Relaxed crystal structures

Ge2MoS7 (P21/m), relaxed in r2SCAN+rVV10:
{"group": "P2_1/m", "cell": {"a": 6.793, "b": 13.545, "c": 9.225, "beta": 111.6}, "sites": [["Ge", "4f", 0.1873, 0.0703, 0.1236], ["Ge", "4f", 0.3124, 0.5728, 0.8737], ["Mo", "2e", 0.0848, 0.25, 0.3964], ["Mo", "2e", 0.5617, 0.25, 0.3966], ["S", "2e", 0.2179, 0.25, 0.1852], ["S", "2e", 0.7235, 0.25, 0.1976], ["S", "4f", 0.0408, 0.0657, 0.3223], ["S", "4f", 0.089, 0.6767, 0.428], ["S", "4f", 0.1613, 0.6003, 0.0737], ["S", "4f", 0.3371, 0.0993, 0.9254], ["S", "4f", 0.4177, 0.1765, 0.5855], ["S", "4f", 0.4685, 0.5656, 0.6775]]}

Ge2MoS7 (C2), relaxed in r2SCAN+rVV10:
{"group": "C2", "cell": {"a": 6.353, "b": 10.799, "c": 26.556, "beta": 93}, "sites": [["Mo", "2a", 0, 0.04, 0], ["Mo", "2a", 0, 0.5399, 0], ["Mo", "4c", 0.2502, 0.2898, 0], ["S", "4c", 0.0137, 0.2073, 0.0589], ["S", "4c", 0.0128, 0.7069, 0.0591], ["S", "4c", 0.2626, 0.4574, 0.0589], ["S", "4c", 0.7625, 0.4568, 0.0589], ["S", "4c", 0.3726, 0.0207, 0.1893], ["S", "4c", 0.8477, 0.1918, 0.1838], ["S", "4c", 0.8489, 0.8479, 0.1837], ["Ge", "4c", 0.033, 0.3481, 0.2177], ["Ge", "4c", 0.0332, 0.6923, 0.2184], ["S", "4c", 0.0637, 0.3606, 0.3015], ["S", "4c", 1.0647, 0.6811, 0.3021], ["S", "4c", 0.0887, 0.1806, 0.327], ["S", "4c", 1.088, 0.8619, 0.3269], ["Ge", "4c", -0.0236, 0.1927, 0.4063], ["Ge", "4c", -0.0236, 0.8506, 0.4063], ["S", "4c", 0.6356, 0.5217, 0.4377], ["S", "4c", 0.1552, 0.3551, 0.4385], ["S", "4c", 0.1554, 0.6884, 0.4387]]}

Ge2MoS7 (P2), relaxed in r2SCAN+rVV10:
{"group": "P2", "cell": {"a": 26.702, "b": 5.463, "c": 9.417, "beta": 89.98}, "sites": [["Mo", "1a", 0, 0.1667, 0], ["Mo", "2e", 0.0004, 0.1661, 0.3332], ["Mo", "1b", 0, 0.6661, 0.5], ["Mo", "2e", 0.0002, 0.6662, 0.1668], ["S", "2e", 0.9415, 0.5004, 0.0011], ["S", "2e", 0.9415, 0.4986, 0.3332], ["S", "2e", 0.9413, 0.5003, 0.6658], ["S", "2e", 0.9415, -0.0005, 0.1671], ["S", "2e", 0.9415, -0.0011, 0.4987], ["S", "2e", 0.9413, -0.0015, 0.8343], ["S", "1c", 0.5, 0.7429, 0], ["S", "1d", 0.5, 0.7605, 0.5], ["S", "2e", 0.5017, 0.2517, 0.25], ["Ge", "2e", 0.5508, 0.5019, 0.1253], ["Ge", "2e", 0.5508, 0.0015, 0.3746], ["S", "2e", 0.6001, 0.7517, 0.2499], ["S", "2e", 0.602, 0.7518, 0.7499], ["S", "2e", 0.6018, 0.2408, 0.4997], ["S", "2e", 0.6018, 0.2626, 0.0001], ["Ge", "2e", 0.6519, -0.0007, 0.6268], ["Ge", "2e", 0.6518, 0.5041, 0.8729], ["S", "2e", 0.7007, 0.2518, 0.7498], ["S", "2e", 0.7012, 0.2512, 0.2497], ["S", "2e", 0.7057, 0.7421, -0.0113], ["S", "2e", 0.7057, 0.7613, 0.511], ["Ge", "2e", 0.7516, 0.4941, 0.1224], ["Ge", "2e", 0.7516, 0.0089, 0.377], ["S", "2e", 0.8002, 0.7507, 0.25], ["S", "2e", 0.806, 0.263, 0.4882], ["S", "2e", 0.8056, 0.2376, 0.0117], ["S", "2e", 0.8325, 0.1095, 0.6751], ["S", "2e", 0.8334, 0.3855, 0.8248]]}

Ge2MoS7 (C2/m), relaxed in r2SCAN+rVV10:
{"group": "C2/m", "cell": {"a": 6.506, "b": 11.104, "c": 12.326, "beta": 94.87}, "sites": [["Mo", "4g", 0, 0.123, 0], ["S", "4i", 1.0391, 0, 0.1592], ["S", "4i", 0.7504, 0, 0.0857], ["S", "8j", 0.3512, 0.2007, 0.103], ["Ge", "8j", 0.3979, 0.1772, 0.2845], ["S", "4i", 0.5468, 0, 0.3388], ["S", "8j", 0.1087, 0.1883, 0.3711]]}

Ge2S5 (P-421c), no spin, relaxed in r2SCAN+rVV10:
{"group": "P-42_1c", "cell": {"a": 8.155, "c": 10.612}, "sites": [["Ge", "8e", 0.2131, 0.957, 0.1089], ["S", "8e", 0.43, 0.8963, 0.232], ["S", "8e", 0.276, 0.1805, -0.0006], ["S", "4c", 0, 0, 0.2381]]}

Ge2MoS7 (P2), relaxed in r2SCAN+rVV10:
{"group": "P2", "cell": {"a": 27.019, "b": 5.521, "c": 9.373, "beta": 90.19}, "sites": [["Mo", "1a", 0, 0.1667, 0], ["Mo", "2e", -0.0003, 0.1672, 0.3334], ["Mo", "1b", 0, 0.6684, 0.5], ["Mo", "2e", -0.0006, 0.6665, 0.1665], ["S", "2e", 0.9421, 0.4984, -0.0019], ["S", "2e", 0.9418, 0.4993, 0.3334], ["S", "2e", 0.9428, 0.5004, 0.666], ["S", "2e", 0.9418, 0.0001, 0.1657], ["S", "2e", 0.9421, 0.0006, 0.5006], ["S", "2e", 0.9428, -0.0026, 0.8329], ["S", "1c", 0.5, 0.7385, 0], ["S", "1d", 0.5, 0.7642, 0.5], ["S", "2e", 0.5006, 0.2513, 0.25], ["Ge", "2e", 0.5497, 0.5002, 0.1281], ["Ge", "2e", 0.5497, 0.0024, 0.3728], ["S", "2e", 0.5984, 0.7512, 0.251], ["S", "2e", 0.6009, 0.7502, 0.7505], ["S", "2e", 0.6011, 0.2389, 0.4946], ["S", "2e", 0.6011, 0.2637, 0.0076], ["Ge", "2e", 0.6494, -0.0015, 0.6253], ["Ge", "2e", 0.6495, 0.5032, 0.8773], ["S", "2e", 0.6949, 0.2494, 0.7525], ["S", "2e", 0.7222, 0.251, 0.2515], ["S", "2e", 0.7077, 0.711, 0.9931], ["S", "2e", 0.7074, 0.791, 0.5094], ["Ge", "2e", 0.7641, 0.4496, 0.0813], ["Ge", "2e", 0.7639, 0.0521, 0.4227], ["S", "2e", 0.8242, 0.7831, 0.3587], ["S", "2e", 0.8239, 0.7214, 0.1458], ["S", "2e", 0.795, 0.3485, 0.571], ["S", "2e", 0.7962, 0.1564, 0.9329], ["S", "2e", 0.8337, 0.2564, 0.752]]}

Ge2S5 (Cm), no spin, relaxed in r2SCAN+rVV10:
{"group": "Cm", "cell": {"a": 6.346, "b": 10.595, "c": 9.968, "beta": 87.31}, "sites": [["S", "2a", 0.331, 0, 0.173], ["S", "4b", 0.8153, 0.1674, 0.1617], ["Ge", "4b", 0.9845, 0.3273, 0.2507], ["S", "4b", 0.9801, 0.341, 0.474], ["S", "4b", -0.0061, 0.1578, 0.5424], ["Ge", "4b", 0.8463, 0.1715, 0.7529], ["S", "2a", -0.0089, 0, 0.8419], ["S", "4b", 0.0122, 0.336, 0.8387]]}

Ge2MoS7 (P2), relaxed in r2SCAN:
{"group": "P2", "cell": {"a": 27.871, "b": 5.52, "c": 9.418, "beta": 90}, "sites": [["Mo", "1a", 0, 0.1667, 0], ["Mo", "2e", 0.0002, 0.1666, 0.3333], ["Mo", "1b", 0, 0.6666, 0.5], ["Mo", "2e", 0.0001, 0.6666, 0.1667], ["S", "2e", 0.9441, 0.4995, 0.0005], ["S", "2e", 0.9441, 0.4989, 0.3332], ["S", "2e", 0.9439, 0.4997, 0.6663], ["S", "2e", 0.9441, 0.9992, 0.1669], ["S", "2e", 0.9441, 0.9991, 0.4993], ["S", "2e", 0.944, 0.9987, 0.8337], ["S", "1c", 0.5, 0.7369, 0], ["S", "1d", 0.5, 0.767, 0.5], ["S", "2e", 0.5031, 0.252, 0.25], ["Ge", "2e", 0.5497, 0.5021, 0.1249], ["Ge", "2e", 0.5497, 0.0018, 0.3751], ["S", "2e", 0.5962, 0.752, 0.25], ["S", "2e", 0.6013, 0.752, 0.7499], ["S", "2e", 0.5995, 0.2354, 0.4995], ["S", "2e", 0.5995, 0.2685, 0.0004], ["Ge", "2e", 0.6485, 0.9999, 0.6262], ["Ge", "2e", 0.6485, 0.504, 0.8737], ["S", "2e", 0.6947, 0.252, 0.75], ["S", "2e", 0.6989, 0.2517, 0.25], ["S", "2e", 0.7003, 0.7374, 0.9905], ["S", "2e", 0.7004, 0.7666, 0.5096], ["Ge", "2e", 0.7462, 0.4957, 0.1215], ["Ge", "2e", 0.7463, 0.0082, 0.3783], ["S", "2e", 0.7922, 0.7515, 0.25], ["S", "2e", 0.7978, 0.2633, 0.4892], ["S", "2e", 0.7975, 0.2392, 0.0107], ["S", "2e", 0.8292, 0.1209, 0.6724], ["S", "2e", 0.8296, 0.3785, 0.8278]]}

Ge2MoS7 (Pc), relaxed in r2SCAN+rVV10:
{"group": "Pc", "cell": {"a": 6.353, "b": 25.949, "c": 6.304, "beta": 119.55}, "sites": [["Ge", "2a", 0, 0.0399, 0], ["Ge", "2a", 0.2313, 0.2755, 0.3775], ["Ge", "2a", 0.2593, 0.1683, 0.0625], ["Ge", "2a", 0.5656, 0.2775, 0.0463], ["Mo", "2a", 0.4101, 0.5, 0.228], ["Mo", "2a", 0.91, 0.4999, 0.2269], ["S", "2a", 0.0303, 0.0382, 0.3724], ["S", "2a", 0.0766, 0.4401, 0.5599], ["S", "2a", 0.0781, 0.44, 0.0603], ["S", "2a", 0.2487, 0.3095, 0.7109], ["S", "2a", 0.2508, 0.1899, 0.4024], ["S", "2a", 0.3231, 0.084, 0.0522], ["S", "2a", 0.5343, 0.3134, 0.3513], ["S", "2a", 0.5772, 0.4398, 0.0612], ["S", "2a", 0.5776, 0.4402, 0.5624], ["S", "2a", 0.5923, 0.193, 0.0564], ["S", "2a", 0.6622, 0.0827, 0.7451], ["S", "2a", 0.7995, 0.1258, 0.5686], ["S", "2a", 0.8992, 0.3098, 0.0631], ["S", "2a", 0.91, 0.1951, 0.7436]]}
